Relaxed surfaces of Ti6ScN5B4 (R3m)

Miller indices refer to the conventional cell with roughly a = 3.0 Å, c = 56.1 Å. A slab's termination, or an adsorbate's site, needn't be the most stable one. Unless it was free, the lattice is the bulk crystal's, which may come from another functional.

A (1 0 -1 16) slab (20 B, 25 N, 5 Sc and 30 Ti atoms), relaxed in PBEsol with the first 18 atoms held:
80
Lattice="3.0061 0 0 0 23.2816 0 0 0 24.1347" pbc="T T F"
B 1.503 9.046 10.416
B 0 5.957 11.629
B 1.503 10.063 11.823
Ti 1.503 1.172 11.941
N 0 2.641 11.931
Ti 1.503 4.153 11.889
N 0 20.009 12
Ti 1.503 21.482 11.987
N 0 22.985 11.951
Ti 0 8.283 12.064
Sc 1.503 18.448 12.079
Ti 1.503 12.421 12.233
N 0 13.91 12.208
Ti 1.503 15.351 12.218
N 0 16.836 12.196
B 1.503 6.501 12.307
B 0 10.599 12.505
B 1.503 7.51 13.719
B 0 2.761 7.531
B 1.503 6.919 7.691
N 0 22.842 7.723
Ti 1.503 1.02 7.827
N 0 16.923 7.784
N 0 19.883 7.751
Ti 0 5.198 7.918
Sc 1.503 15.308 7.87
Ti 1.503 18.42 7.921
Ti 1.503 21.375 7.909
B 1.503 3.393 7.97
N 0 10.807 7.984
N 0 13.713 7.96
B 0 7.512 8.192
Ti 1.503 9.361 8.169
Ti 1.503 12.237 8.157
B 1.503 4.409 9.5
B 0 8.502 9.724
Ti 0 2.619 9.834
N 1.503 1.12 9.85
N 1.503 18.453 9.895
Ti 0 19.938 9.906
N 1.503 21.437 9.889
Ti 0 22.936 9.869
Ti 1.503 6.727 9.995
N 1.503 15.28 10.026
Sc 0 16.867 10.002
N 1.503 12.353 10.117
Ti 0 13.83 10.122
B 0 4.955 10.195
Ti 0 10.838 10.167
B 0 11.604 13.935
N 1.503 1.242 14.048
Ti 0 2.685 13.997
N 1.503 4.193 14.007
Ti 0 5.727 13.95
Ti 1.503 9.832 14.136
N 1.503 21.565 14.145
Ti 0 23.044 14.102
Sc 0 20.023 14.18
Ti 0 13.947 14.292
N 1.503 15.426 14.296
Ti 0 16.88 14.269
N 1.503 18.401 14.289
B 0 8.055 14.408
B 1.503 12.142 14.639
B 0 9.038 15.939
Ti 1.503 1.308 16.034
Ti 1.503 4.279 15.959
Ti 1.503 7.172 15.957
N 0 2.798 16.147
N 0 5.724 16.134
Ti 0 11.356 16.211
B 1.503 13.156 16.175
Ti 1.503 15.538 16.303
Ti 1.503 18.45 16.255
Sc 1.503 21.559 16.314
N 0 23.156 16.269
B 1.503 9.629 16.443
N 0 17 16.424
N 0 19.931 16.392
B 0 13.778 16.603

A (1 0 -1 13) slab (20 B, 25 N, 5 Sc and 30 Ti atoms), relaxed in PBEsol with the first 31 atoms held:
80
Lattice="3.0061 0 0 -1.5031 21.8292 0 0 0 26.1406" pbc="T T F"
B 0 0.391 11.273
Ti 0 20.425 11.343
B 1.503 18.628 11.414
Ti 0 2.699 11.908
B 1.503 0.859 12.004
N 1.503 4.183 12.025
Ti 0 5.617 12.173
N 1.503 7.097 12.293
Sc 0 8.713 12.332
N 1.503 10.274 12.403
Ti 0 11.742 12.531
N 1.503 13.242 12.639
Ti 0 14.705 12.769
N 1.503 16.167 12.9
B 1.503 19.498 12.917
Ti 0 17.677 13.002
B 1.503 1.736 13.502
B 0 19.974 13.643
Ti 1.503 21.771 13.572
Ti 1.503 4.044 14.136
B 0 2.205 14.233
N 0 5.529 14.254
Ti 1.503 6.963 14.402
N 0 8.443 14.522
Sc 1.503 10.058 14.56
N 0 11.62 14.631
Ti 1.503 13.087 14.759
N 0 14.587 14.867
Ti 1.503 16.05 14.998
N 0 17.513 15.129
B 0 20.843 15.146
N 1.503 1.535 7.535
Ti 0 0.186 7.607
Ti 0 2.978 7.846
N 1.503 4.434 7.773
Sc 0 6.011 7.847
N 1.503 7.638 7.909
Ti 0 9.096 8.19
N 1.503 10.569 8.165
N 1.503 13.514 8.411
Ti 0 12.038 8.458
B 1.503 16.716 8.538
Ti 0 14.943 8.663
B 0 17.294 9.038
B 0 20.868 9.004
Ti 1.503 19.042 9.149
Ti 1.503 1.324 9.713
N 0 2.858 9.796
B 1.503 21.329 9.756
Ti 1.503 4.324 9.951
N 0 5.775 9.997
Sc 1.503 7.349 10.112
N 0 8.938 10.157
Ti 1.503 10.41 10.315
N 0 11.902 10.431
Ti 1.503 13.395 10.56
N 0 14.853 10.684
B 0 18.151 10.67
Ti 1.503 16.344 10.815
Ti 1.503 19.039 15.207
Ti 1.503 1.268 15.786
B 0 3.066 15.754
B 1.503 21.3 15.882
Ti 0 5.455 16.383
B 1.503 3.533 16.514
N 1.503 6.907 16.492
Ti 0 8.346 16.5
N 1.503 9.796 16.758
Sc 0 11.415 16.813
Ti 0 14.441 16.847
N 1.503 12.998 16.931
N 1.503 15.911 17.123
Ti 0 17.406 17.089
Ti 0 20.264 17.341
N 1.503 18.818 17.39
B 0 0.259 17.499
Ti 0 2.472 17.996
B 1.503 0.776 18.063
B 1.503 4.368 18.114
B 0 4.656 18.529
